Relaxed surfaces of Sb2AsSe (Cm)

Miller indices refer to the conventional cell with roughly a = 12.1 Å, b = 3.9 Å, c = 4.6 Å, beta = 94.4°. A slab's termination, or an adsorbate's site, needn't be the most stable one. Unless it was free, the lattice is the bulk crystal's, which may come from another functional.

A (401) slab (7 As, 14 Sb and 7 Se atoms), relaxed in r2SCAN+D4 with the first 14 atoms held:
28
Lattice="3.891 0 0 1.9455 11.2927 0 0 0 30.7972" pbc="T T F"
As 3.891 1.828 11.755
Sb 3.891 7.137 11.901
Se 1.946 8.967 13.167
Sb 1.946 3.968 13.359
As 3.891 5.635 14.136
Sb 3.891 10.944 14.281
Se 3.891 1.481 15.548
Sb 1.946 7.775 15.739
As 3.891 9.441 16.516
Sb 1.946 3.458 16.662
Se 3.891 5.287 17.928
Sb 3.891 0.289 18.12
As 1.946 1.955 18.896
Sb 1.946 7.264 19.042
Sb 1.946 10.36 7.136
Sb 3.891 8.265 7.927
Se 1.946 1.592 8.355
Sb 3.891 3.126 9.367
As 1.946 9.41 9.593
Se 1.946 5.349 10.89
Sb 1.946 0.069 11.182
Se 3.891 9.001 20.206
Sb 3.891 4.173 20.413
As 1.946 5.768 21.291
Sb 3.891 0.388 21.784
Sb 3.891 8.276 22.784
Se 1.946 1.767 22.89
As 1.946 9.846 23.708

A (11-3) slab (8 As, 16 Sb and 8 Se atoms), relaxed in r2SCAN+D4 with the first 12 atoms held:
32
Lattice="6.3238 0 0 -2.3096 11.845 0 0 0 25.474" pbc="T T F"
As 1.432 4.552 11.205
Se 0.983 11.282 11.329
Sb 5.199 5.385 11.352
Sb 3.613 10.257 11.592
As 2.629 7.981 12.601
Se 4.489 2.866 12.725
Sb 0.072 8.814 12.749
Sb 0.796 1.841 12.988
As 3.826 11.41 13.998
Sb 3.579 0.398 14.145
Se -0.637 6.295 14.122
Sb 1.993 5.27 14.384
Se 3.624 0.766 7.428
Sb 3.856 11.763 7.558
Sb 0.641 10.386 8.709
Sb 1.078 3.459 8.814
Se 4.829 4.353 8.757
As 3.133 9.509 8.751
As 0.273 1.165 9.849
Sb 3.991 2.085 10.052
Sb 2.369 6.828 10.248
Se -0.266 7.806 10.204
As 1.069 3.008 15.383
Se 0.488 10.016 15.405
Sb 4.986 3.913 16.02
Sb 4.029 8.098 16.152
Se 4.167 1.454 16.684
Sb 0.172 0.11 16.755
As 2.307 6.175 16.905
Sb 0.022 7.215 17.893
Sb 0.867 9.975 18.01
As 3.474 9.792 18.158

A (80-1) slab (16 As, 32 Sb and 16 Se atoms), relaxed in r2SCAN+D4 with the first 28 atoms held:
64
Lattice="7.7821 0 0 1.9455 18.3657 0 0 0 27.9068" pbc="T T F"
Sb 1.946 5.568 11.531
Sb 5.837 5.568 11.531
Sb 3.891 13.198 11.985
Sb 7.782 13.198 11.985
As 3.891 3.916 12.339
As 7.782 3.916 12.339
Se 1.946 11.063 12.611
Se 5.837 11.063 12.611
Sb 1.946 1.324 12.995
Sb 5.837 1.324 12.995
Sb 3.891 8.954 13.449
Sb 7.782 8.954 13.449
As 1.946 18.038 13.802
As 5.837 18.038 13.802
Se 1.946 6.819 14.075
Se 5.837 6.819 14.075
Sb 3.891 15.445 14.458
Sb 7.782 15.445 14.458
Sb 3.891 4.709 14.912
Sb 7.782 4.709 14.912
As 1.946 13.793 15.266
As 5.837 13.793 15.266
Se 1.946 2.574 15.539
Se 5.837 2.574 15.539
Sb 3.891 11.201 15.922
Sb 7.782 11.201 15.922
Sb 3.891 0.465 16.376
Sb 7.782 0.465 16.376
Sb 3.878 0.494 7.141
Sb 7.772 0.477 7.137
As 3.887 17.105 7.662
As 7.762 17.111 7.661
Sb 5.828 14.546 8.699
Sb 1.933 14.556 8.682
As 3.873 12.828 9.384
As 7.779 12.81 9.383
Se 7.773 1.531 9.549
Se 3.875 1.544 9.56
Sb 1.926 9.934 10.127
Sb 5.864 9.948 10.144
Sb 3.879 17.971 10.3
Sb 7.774 17.971 10.301
As 7.792 8.239 10.712
As 3.896 8.262 10.872
Se 1.927 15.936 10.908
Se 5.828 15.927 10.921
As 5.839 9.569 16.808
Se 7.775 16.933 16.795
Se 3.901 16.952 16.814
As 1.96 9.693 16.948
Sb 7.89 6.649 17.361
Sb 4.028 6.622 17.729
Sb 4.811 13.275 17.796
Sb 2.15 14.466 17.857
As 1.967 5.013 18.331
As 6.065 4.972 18.329
Se 8.34 12.721 19.037
Sb 5.784 9.825 19.489
Sb 1.728 10.44 19.498
Se 3.961 8.012 19.953
Se 3.97 11.659 20.056
Sb 1.533 5.396 20.934
Sb 6.466 5.426 20.928
Se 7.905 7.574 20.972

A (80-1) slab (24 As, 48 Sb and 24 Se atoms), relaxed in r2SCAN+D4 with the first 28 atoms held:
96
Lattice="7.7821 0 0 1.9455 18.3657 0 0 0 33.7614" pbc="T T F"
Sb 3.891 15.445 14.458
Sb 7.782 15.445 14.458
Sb 3.891 4.709 14.912
Sb 7.782 4.709 14.912
As 1.946 13.793 15.266
As 5.837 13.793 15.266
Se 1.946 2.574 15.539
Se 5.837 2.574 15.539
Sb 3.891 11.201 15.922
Sb 7.782 11.201 15.922
Sb 3.891 0.465 16.376
Sb 7.782 0.465 16.376
As 1.946 9.549 16.729
As 5.837 9.549 16.729
Se 3.891 16.696 17.002
Se 7.782 16.696 17.002
Sb 3.891 6.957 17.386
Sb 7.782 6.957 17.386
Sb 1.946 14.587 17.84
Sb 5.837 14.587 17.84
As 1.946 5.305 18.193
As 5.837 5.305 18.193
Se 3.891 12.452 18.466
Se 7.782 12.452 18.466
Sb 3.891 2.712 18.849
Sb 7.782 2.712 18.849
Sb 1.946 10.343 19.303
Sb 5.837 10.343 19.303
Sb 3.899 0.733 7.042
Sb 7.787 0.788 7.033
As 3.873 17.376 7.555
As 7.813 17.376 7.554
Sb 5.844 14.75 8.601
Sb 1.956 14.709 8.814
Se 3.897 1.829 9.424
Se 7.789 1.858 9.412
As 3.97 13.075 9.498
As 7.721 13.078 9.505
Sb 5.839 9.989 10.132
Sb 1.947 10.017 10.196
Sb 3.896 18.239 10.166
Sb 7.793 18.243 10.167
Se 5.842 16.274 10.738
As 3.906 8.295 10.763
As 7.771 8.294 10.771
Se 1.954 16.262 10.884
Sb 5.841 5.519 11.518
Sb 1.943 5.519 11.603
Sb 4.382 13.313 12.116
Sb 7.323 13.317 12.118
As 3.908 3.857 12.329
As 7.767 3.851 12.319
Se 1.951 10.945 12.712
Se 5.834 10.851 12.833
Sb 1.947 1.316 12.993
Sb 5.836 1.312 12.999
Sb 3.84 9.005 13.43
Sb 7.833 8.982 13.439
As 1.947 18.022 13.794
As 5.835 18.009 13.779
Se 5.846 6.765 13.905
Se 1.94 6.652 14.036
As 1.934 1.065 19.657
As 5.839 1.081 19.691
Se 3.867 8.202 20.017
Se 7.809 8.188 20.068
Sb 5.758 16.734 20.31
Sb 1.89 16.778 20.557
Sb 5.85 6.024 20.771
Sb 1.963 6.355 20.797
As 7.678 15.144 21.154
Se 3.914 4.027 21.278
Se 7.756 4.053 21.264
As 3.857 15.105 21.3
Sb 2.116 12.189 21.92
Sb 6.089 12.378 22.033
Sb 5.835 2.009 22.185
Sb 1.955 1.695 22.255
Se 5.878 18.331 22.639
Se 9.696 18.317 22.769
As 7.935 10.666 22.908
As 4.14 10.829 22.985
Sb 2.197 7.833 23.411
Sb 6.105 7.824 23.729
Sb 6.921 14.584 23.752
Sb 4.245 15.736 23.861
As 8.131 6.133 24.279
As 4.067 6.154 24.272
Se 2.682 13.951 25.02
Sb 3.835 11.67 25.501
Sb 7.868 10.981 25.587
Se 6.056 9.15 26.011
Se 6.088 12.847 26.074
Sb 0.755 6.536 26.879
Sb 3.615 6.453 26.876
Se 2.239 8.652 26.972

A (113) slab (8 As, 16 Sb and 8 Se atoms), relaxed in r2SCAN+D4 with the first 12 atoms held:
32
Lattice="6.3238 0 0 3.1554 12.0987 0 0 0 25.686" pbc="T T F"
Sb 6.312 5.328 11.24
Se 4.828 11.412 11.241
As 2.545 6.031 11.711
Sb 7.458 11.97 12.14
Se 6.799 2.754 12.608
Sb 5.114 8.769 12.607
As 7.671 9.471 13.078
Sb 3.105 3.312 13.508
Sb 0.762 0.111 13.974
Se 5.602 6.195 13.975
As 3.319 0.813 14.445
Sb 1.908 6.752 14.875
Se 2.025 0.803 7.451
Sb 4.586 1.503 8.168
Se 7.137 4.372 8.707
Sb 5.564 10.591 8.698
As 8.059 11.232 9.3
Sb 3.387 5.055 9.403
Sb 1.064 1.974 9.876
Se 6.142 7.804 9.913
As 3.705 2.63 10.391
Sb 2.254 8.496 10.775
Se 4.669 9.758 15.081
Sb 5.892 3.744 15.764
As 2.156 4.293 15.825
Se 6.426 1.193 16.502
Sb 4.677 7.634 16.761
Sb 7.878 10.12 16.866
Sb 2.673 1.245 17.181
As 7.283 7.565 17.304
As 6.024 11.123 18.578
Sb 3.834 9.546 18.729

A (111) slab (6 As, 12 Sb and 6 Se atoms), relaxed in r2SCAN+D4 with the first 8 atoms held:
24
Lattice="5.941 0 0 0.824 6.2699 0 0 0 29.3922" pbc="T T F"
Sb 1.885 0.947 12.756
Se 4.839 1.051 12.773
As 1.818 3.535 13.499
Sb 5.106 3.668 13.828
Sb 5.278 0.075 15.564
Se 2.29 0.178 15.581
As 5.21 2.663 16.307
Sb 2.557 2.796 16.636
Se 4.149 2.681 7.267
Sb 1.498 2.765 7.287
As 1.348 5.23 8.016
Sb 4.629 5.35 8.233
Sb 4.463 1.777 9.879
Se 1.53 1.839 9.954
As 4.408 4.396 10.687
Sb 1.755 4.547 10.817
Se 6.304 5.636 18.2
Sb 2.998 5.559 18.282
As 2.509 1.841 19.306
Sb 5.903 2.465 19.78
Se 3.261 4.71 21.151
As 5.515 0.825 21.925
Sb 2.905 0.945 21.931
Sb 0.752 4.411 21.929

A (111) slab (8 As, 16 Sb and 8 Se atoms), relaxed in r2SCAN+D4 with the first 8 atoms held:
32
Lattice="5.941 0 0 0.824 6.2699 0 0 0 35.0081" pbc="T T F"
Sb 5.278 0.075 15.564
Se 2.29 0.178 15.581
As 5.21 2.663 16.307
Sb 2.557 2.796 16.636
Sb 3.553 5.472 18.372
Se 6.507 5.576 18.389
As 2.662 1.79 19.115
Sb 5.95 1.923 19.444
Se 4.197 2.69 7.22
Sb 1.511 2.766 7.336
As 1.395 5.268 7.962
Sb 4.694 5.423 8.223
Sb 4.529 1.833 9.753
Se 1.645 1.908 9.931
As 4.503 4.44 10.669
Sb 1.85 4.608 10.788
Se 4.81 1.05 12.816
Sb 2.094 1.017 12.874
As 1.902 3.576 13.463
Sb 5.199 3.671 13.827
Se 3.748 4.77 21.237
Sb 0.839 4.592 21.387
As 5.923 0.971 21.937
Sb 3.321 1.249 22.161
Sb 3.842 3.928 23.917
Se 1.146 3.988 23.949
As 3.279 0.279 24.822
Sb 0.76 0.955 25.381
Se 4.075 3.168 26.81
Sb 4.539 5.73 27.441
As 1.196 5.562 27.528
Sb 1.552 2.873 27.553

A (31-1) slab (14 As, 28 Sb and 14 Se atoms), relaxed in r2SCAN+D4 with the first 28 atoms held:
56
Lattice="5.941 0 0 -2.6045 14.4241 0 0 0 31.3678" pbc="T T F"
Se -1.102 6.432 11.952
Sb 1.885 6.354 12.022
Sb -2.388 13.566 12.022
Se 0.566 13.644 11.952
As 3.542 2.983 12.914
As -0.731 10.195 12.914
Sb 0.889 3.324 13.017
Sb 2.557 10.536 13.017
Se 0.622 0.859 14.393
Se 2.29 8.072 14.393
Sb 3.609 0.781 14.463
Sb -0.663 7.993 14.463
As 0.994 4.623 15.356
As 2.662 11.835 15.356
Sb 4.282 4.963 15.458
Sb 0.009 12.175 15.458
Se 4.015 2.499 16.835
Se -0.258 9.711 16.835
Sb 1.061 2.42 16.904
Sb 2.729 9.633 16.904
As 4.386 6.262 17.797
As 0.113 13.474 17.797
Sb 1.733 6.602 17.9
Sb 3.401 13.814 17.9
Se 1.466 4.138 19.276
Sb 4.454 4.06 19.346
Sb 0.181 11.272 19.346
Se 3.135 11.35 19.276
Sb 0.495 2.679 7.216
As 0.377 13.936 7.877
Sb 5.612 0.003 8.021
As -1.095 6.805 8.106
Sb 2.218 7.107 8.241
Sb 2.374 1.728 9.287
Sb -0.794 4.401 9.256
Se 1.793 4.9 9.72
Sb 0.614 12.107 9.787
Se 3.274 11.831 9.922
As -0.032 1.236 10.349
Sb -0.832 8.57 10.367
As 1.871 8.575 10.462
As 0.07 0.727 20.325
Sb 3.376 1.234 20.348
Sb -1.034 7.876 20.379
As 1.504 7.225 20.593
Se 0.291 12.918 21.552
Sb 3.646 5.362 21.891
Sb 2.082 9.474 22.075
Sb -2.292 13.131 22.069
Sb 0.645 2.497 22.474
As -1.22 9.373 22.537
As 3.264 2.606 22.598
Se -0.222 5.342 23.501
Se 0.484 0.405 24.009
Se 1.777 8.428 24.433
Sb -0.698 7.693 24.561

A (31-1) slab (20 As, 40 Sb and 20 Se atoms), relaxed in r2SCAN+D4 with the first 24 atoms held:
80
Lattice="5.941 0 0 -2.6045 14.4241 0 0 0 38.6912" pbc="T T F"
Se 4.015 2.499 16.835
Se -0.258 9.711 16.835
Sb 1.061 2.42 16.904
Sb 2.729 9.633 16.904
As 4.386 6.262 17.797
As 0.113 13.474 17.797
Sb 1.733 6.602 17.9
Sb 3.401 13.814 17.9
Se 1.466 4.138 19.276
Sb 4.454 4.06 19.346
Sb 0.181 11.272 19.346
Se 3.135 11.35 19.276
As 0.17 0.689 20.238
As 1.838 7.901 20.238
Sb 3.457 1.029 20.341
Sb -0.815 8.241 20.341
Se 4.859 5.777 21.717
Se 0.586 12.989 21.717
Sb 1.905 5.699 21.787
Sb 3.573 12.911 21.787
As 3.562 2.328 22.679
As -0.711 9.54 22.679
Sb 0.909 2.668 22.782
Sb 2.577 9.88 22.782
Sb 0.616 2.844 7.131
As 0.531 14.051 7.621
Sb 5.761 0.129 7.795
As -1.051 6.756 8.08
Sb 2.234 7.01 8.19
Sb 2.525 1.792 9.104
Sb -0.705 4.369 9.283
Sb 0.787 12.154 9.481
Se 3.503 11.821 9.706
Se 1.84 4.909 9.86
As 0.141 1.229 10.187
Sb -0.77 8.451 10.218
As 1.884 8.595 10.261
Sb -2.064 13.465 11.714
Se 0.621 13.606 11.655
Se -1.118 6.414 11.987
Sb 1.936 6.403 12.119
As -0.477 10.204 12.889
As 3.967 3.083 12.973
Sb 1.332 3.459 13.005
Sb 2.804 10.504 13.057
Sb -0.542 7.977 14.262
Sb 4.06 0.95 14.404
Se 2.567 8.158 14.488
Se 0.765 0.81 14.613
As 1.063 4.64 15.369
Sb 4.327 4.829 15.359
As 2.688 11.841 15.386
Sb -0.002 12.015 15.407
Se 0.733 0.181 24.101
Se 2.119 7.303 24.053
Sb 3.515 0.045 24.165
Sb -0.571 7.448 24.363
As 0.917 3.968 25.137
Sb 4.235 4.291 25.224
As 2.628 11.145 25.156
Sb 0.002 11.661 25.332
Se 3.776 1.875 26.458
Se -0.324 9.024 26.539
Sb 1.101 1.881 26.83
Sb 2.549 8.998 26.788
As 4.283 5.686 27.646
Sb 1.631 6.16 27.733
Sb 3.142 12.752 27.772
As -0.239 12.095 27.996
Se 1.182 3.44 28.997
Sb 1.932 10.347 29.298
Sb 4.467 3.643 29.357
Sb 0.36 14.377 29.418
Sb -1.088 7.41 29.865
As 2.996 14.295 29.9
As 1.534 7.476 29.975
Se 4.001 10.28 30.927
Se 4.586 5.274 31.336
Se 0.056 13.384 31.791
Sb 3.523 12.643 31.955

A (31-3) slab (9 As, 18 Sb and 9 Se atoms), relaxed in r2SCAN+D4 with the first 13 atoms held:
36
Lattice="8.3828 0 0 0.0638 9.2235 0 0 0 26.882" pbc="T T F"
Se 6.096 0.052 11.58
Sb 1.861 4.722 11.625
As 6.499 5.443 12.227
Sb 2.406 0.507 12.551
Se 0.422 2.495 12.932
Sb 4.57 7.166 12.978
As 0.825 7.886 13.58
Sb 5.116 2.95 13.904
Sb 7.215 0.386 14.331
Se 3.131 4.939 14.285
As 3.471 1.106 14.933
Sb 7.825 5.394 15.257
Se 5.841 7.382 15.638
Sb 8.443 9.065 7.349
Se 6.68 1.849 7.508
As 6.854 7.181 8.308
Sb 2.734 2.348 8.6
Se 0.841 4.318 9.002
Sb 5.004 8.804 9.112
As 1.157 0.524 9.67
Sb 7.527 2.479 9.895
Sb 5.403 4.827 9.907
Se 3.469 6.883 10.266
As 3.811 2.951 10.941
Sb 8.076 7.308 11.125
Sb 1.3 2.729 15.436
As 6.232 3.526 16.261
Sb 2.731 6.871 16.717
Se 8.214 0.566 17.615
Sb 4.476 0.975 17.552
As 0.596 5.622 17.687
Sb 4.639 4.943 17.864
Se 2.94 2.949 18.263
Sb 7.561 7.563 18.766
As 3.405 8.248 18.932
Sb 1.117 0.103 19.823
